Relaxed crystal structures

CsInSb4 (Pnma), relaxed in r2SCAN+rVV10:
{"group": "Pnma", "cell": {"a": 11.091, "b": 4.318, "c": 18.936}, "sites": [["Cs", "4c", 0.6828, 0.75, 0.0665], ["In", "4c", 0.1786, 0.25, 0.1331], ["Sb", "4c", 0.3358, 0.75, 0.1064], ["Sb", "4c", 0.5929, 0.25, 0.2262], ["Sb", "4c", 0.4236, 0.75, 0.2472], ["Sb", "4c", 0.9684, 0.25, 0.0466]]}

CsInBiSb3 (Pnma), relaxed in r2SCAN+rVV10:
{"group": "Pnma", "cell": {"a": 11.188, "b": 4.364, "c": 18.916}, "sites": [["Cs", "4c", 0.6806, 0.75, 0.064], ["In", "4c", 0.1861, 0.25, 0.1349], ["Sb", "4c", 0.3402, 0.75, 0.1077], ["Sb", "4c", 0.5996, 0.25, 0.2242], ["Sb", "4c", 0.4333, 0.75, 0.2472], ["Bi", "4c", 0.9674, 0.25, 0.0513]]}

KInSb4 (C2), relaxed in r2SCAN+rVV10:
{"group": "C2", "cell": {"a": 11.857, "b": 5.142, "c": 7.437, "beta": 108.11}, "sites": [["In", "2a", 0, 0, 0], ["K", "2b", 0, 0.118, 0.5], ["Sb", "4c", 0.8855, 0.6108, 0.166], ["Sb", "4c", 0.185, 0.372, 0.198]]}

CsInSb4 (C2), relaxed in r2SCAN+rVV10:
{"group": "C2", "cell": {"a": 11.864, "b": 5.138, "c": 8.139, "beta": 103.33}, "sites": [["In", "2a", 0, 0, 0], ["Cs", "2b", 0, 0.0971, 0.5], ["Sb", "4c", 0.8777, 0.6111, 0.151], ["Sb", "4c", 0.1745, 0.3728, 0.173]]}

RbInSb4 (C2), relaxed in r2SCAN+rVV10:
{"group": "C2", "cell": {"a": 11.864, "b": 5.151, "c": 7.771, "beta": 106.04}, "sites": [["In", "2a", 0, 0, 0], ["Rb", "2b", 0, 0.1109, 0.5], ["Sb", "4c", 0.8822, 0.6119, 0.1584], ["Sb", "4c", 0.1802, 0.3717, 0.1849]]}

CsKIn2Sb8 (P2), relaxed in r2SCAN+rVV10:
{"group": "P2", "cell": {"a": 11.865, "b": 5.141, "c": 7.872, "beta": 106.07}, "sites": [["In", "1a", 0, 0, 0], ["In", "1c", 0.5, 0.5078, 0], ["K", "1b", 0, 0.1279, 0.5], ["Cs", "1d", 0.5, 0.6014, 0.5], ["Sb", "2e", 0.8857, 0.6167, 0.1684], ["Sb", "2e", 0.3792, 0.1146, 0.1459], ["Sb", "2e", 0.1784, 0.3775, 0.1726], ["Sb", "2e", 0.6819, 0.8747, 0.1916]]}

RbInAs4 (C2), relaxed in r2SCAN+rVV10:
{"group": "C2", "cell": {"a": 10.805, "b": 4.763, "c": 7.458, "beta": 106.26}, "sites": [["In", "2a", 0, 0, 0], ["Rb", "2b", 0, 0.1256, 0.5], ["As", "4c", 0.8734, 0.6184, 0.1477], ["As", "4c", 0.186, 0.3773, 0.1608]]}

CsKIn2Sb8 (Pmn21), relaxed in r2SCAN+rVV10:
{"group": "Pmn2_1", "cell": {"a": 4.306, "b": 10.879, "c": 18.659}, "sites": [["Cs", "2a", 0, 0.939, 0.0653], ["K", "2a", 0, 0.4301, 0.4343], ["In", "2a", 0, 0.0685, 0.8678], ["In", "2a", 0, 0.5632, 0.6325], ["Sb", "2a", 0, 0.776, 0.5444], ["Sb", "2a", 0, 0.2909, 0.9499], ["Sb", "2a", 0, 0.0931, 0.3958], ["Sb", "2a", 0, 0.5929, 0.0987], ["Sb", "2a", 0, 0.1453, 0.7236], ["Sb", "2a", 0, 0.6408, 0.778], ["Sb", "2a", 0, 0.1862, 0.254], ["Sb", "2a", 0, 0.6812, 0.242]]}

CsKIn2Sb8 (C2), relaxed in r2SCAN+rVV10:
{"group": "C2", "cell": {"a": 11.86, "b": 5.145, "c": 15.556, "beta": 105.67}, "sites": [["K", "2a", 0, 0.118, 0], ["Cs", "2b", 0, 0.0954, 0.5], ["In", "4c", 0.9871, -0.0013, 0.2369], ["Sb", "4c", 0.8689, 0.6081, 0.3148], ["Sb", "4c", 0.1672, 0.3712, 0.328], ["Sb", "4c", 0.1059, 0.6115, 0.1569], ["Sb", "4c", 0.8081, 0.3702, 0.1431]]}
